Relaxed structures: Fm-3m SrS(100) on F-43m TmNiSb(110)

3 cells of SrS(100) on 2 of TmNiSb(110), with [011] along [1-10]; the film is strained by +3.5% and −2.5% in the plane and +0.0% along its normal. The learned potential PET-MAD placed the film on the substrate, for up to three pairs of terminations. DFT then relaxed up to 6 Å on each side of the interface, with the rest of the substrate held and the rest of the film rigid, and the same atoms of each slab alone.

The interface (20 Ni, 18 S, 20 Sb, 18 Sr and 20 Tm atoms), relaxed in r2SCAN+rVV10:
96
Lattice="4.4076 0 0 0 12.4665 0 0 0 51.84" pbc="T T F"
Sb 2.203 0.06 6.808
Sb 2.203 6.293 6.808
Tm 2.201 3.171 6.862
Tm 2.201 9.404 6.862
Ni 4.404 1.489 7.061
Ni 4.404 7.723 7.061
Tm 0 0.003 9.139
Sb 4.405 3.13 9.115
Ni 2.203 4.648 9.134
Tm 0 6.236 9.139
Sb 4.405 9.363 9.115
Ni 2.203 10.881 9.134
Sb 2.204 0 11.383
Ni 0 1.558 11.383
Tm 2.204 3.117 11.383
Sb 2.204 6.233 11.383
Ni 0 7.792 11.383
Tm 2.204 9.35 11.383
Tm 0 0 13.587
Sb 0 3.117 13.587
Ni 2.204 4.675 13.587
Tm 0 6.233 13.587
Sb 0 9.35 13.587
Ni 2.204 10.908 13.587
Sb 2.204 0 15.791
Ni 0 1.558 15.791
Tm 2.204 3.117 15.791
Sb 2.204 6.233 15.791
Ni 0 7.792 15.791
Tm 2.204 9.35 15.791
Tm 0 0 17.994
Sb 0 3.117 17.994
Ni 2.204 4.675 17.994
Tm 0 6.233 17.994
Sb 0 9.35 17.994
Ni 2.204 10.908 17.994
Sb 2.204 0 20.198
Ni 0 1.558 20.198
Tm 2.204 3.117 20.198
Sb 2.204 6.233 20.198
Ni 0 7.792 20.198
Tm 2.204 9.35 20.198
Sb 0 3.111 22.377
Ni 2.204 4.693 22.38
Tm 0 6.232 22.424
Sb 0 9.348 22.413
Ni 2.204 10.915 22.407
Tm 0 12.454 22.432
Tm 2.205 3.12 24.545
Ni 0.001 1.513 24.602
Sb 2.204 6.304 24.644
Ni 0.001 7.77 24.601
Tm 2.204 9.38 24.638
Sb 2.205 0.038 24.687
Ni 2.205 4.654 26.564
Sb 0.001 3.189 26.687
Ni 2.205 10.918 26.722
Sb 0.001 9.381 26.869
Tm 0.002 0.108 27.011
Tm 0.001 6.19 26.958
Sr 2.207 3.253 29.517
S 0.004 0.987 29.691
S 0.004 5.567 29.653
Sr 2.208 7.65 29.931
Sr 2.208 11.428 30.007
S 0.004 9.551 30.276
S 2.208 3.298 32.689
Sr 0.004 1.217 32.826
Sr 0.004 5.378 32.806
S 2.208 7.414 32.93
Sr 0.004 9.528 33.047
S 2.208 11.651 32.97
S 0.004 1.222 35.909
Sr 2.208 3.3 35.909
S 0.004 5.378 35.909
Sr 2.208 7.456 35.909
S 0.004 9.534 35.909
Sr 2.208 11.611 35.909
Sr 0.004 1.222 38.922
S 2.208 3.3 38.922
Sr 0.004 5.378 38.922
S 2.208 7.456 38.922
Sr 0.004 9.534 38.922
S 2.208 11.611 38.922
S 0.007 1.227 41.921
Sr 2.213 3.304 41.937
S 0.007 5.383 41.921
Sr 2.213 7.46 41.937
S 0.007 9.538 41.921
Sr 2.213 11.615 41.937
Sr 0.007 1.225 44.87
S 2.21 3.304 44.917
Sr 0.007 5.381 44.87
S 2.21 7.46 44.917
Sr 0.007 9.536 44.87
S 2.21 11.615 44.917

The strained slab of Fm-3m SrS(100) alone (18 S and 18 Sr atoms), relaxed in r2SCAN+rVV10:
36
Lattice="4.4076 0 0 0 12.4665 0 0 0 28.8" pbc="T T F"
S 0.007 1.239 6.9
Sr 2.211 3.312 6.944
S 0.007 5.391 6.896
Sr 2.213 7.47 6.946
S 0.006 9.548 6.895
Sr 2.212 11.625 6.945
Sr 0.006 1.235 9.879
S 2.209 3.314 9.896
Sr 0.006 5.391 9.88
S 2.209 7.471 9.898
Sr 0.006 9.547 9.881
S 2.209 11.626 9.898
S 0.005 1.234 12.897
Sr 2.209 3.312 12.897
S 0.005 5.39 12.897
Sr 2.209 7.468 12.897
S 0.005 9.546 12.897
Sr 2.209 11.623 12.897
Sr 0.005 1.234 15.91
S 2.209 3.312 15.91
Sr 0.005 5.39 15.91
S 2.209 7.468 15.91
Sr 0.005 9.546 15.91
S 2.209 11.623 15.91
S 0.008 1.239 18.909
Sr 2.214 3.316 18.925
S 0.008 5.395 18.909
Sr 2.214 7.472 18.925
S 0.008 9.55 18.909
Sr 2.214 11.627 18.925
Sr 0.008 1.237 21.858
S 2.211 3.316 21.905
Sr 0.008 5.393 21.858
S 2.211 7.471 21.905
Sr 0.008 9.548 21.858
S 2.211 11.627 21.905
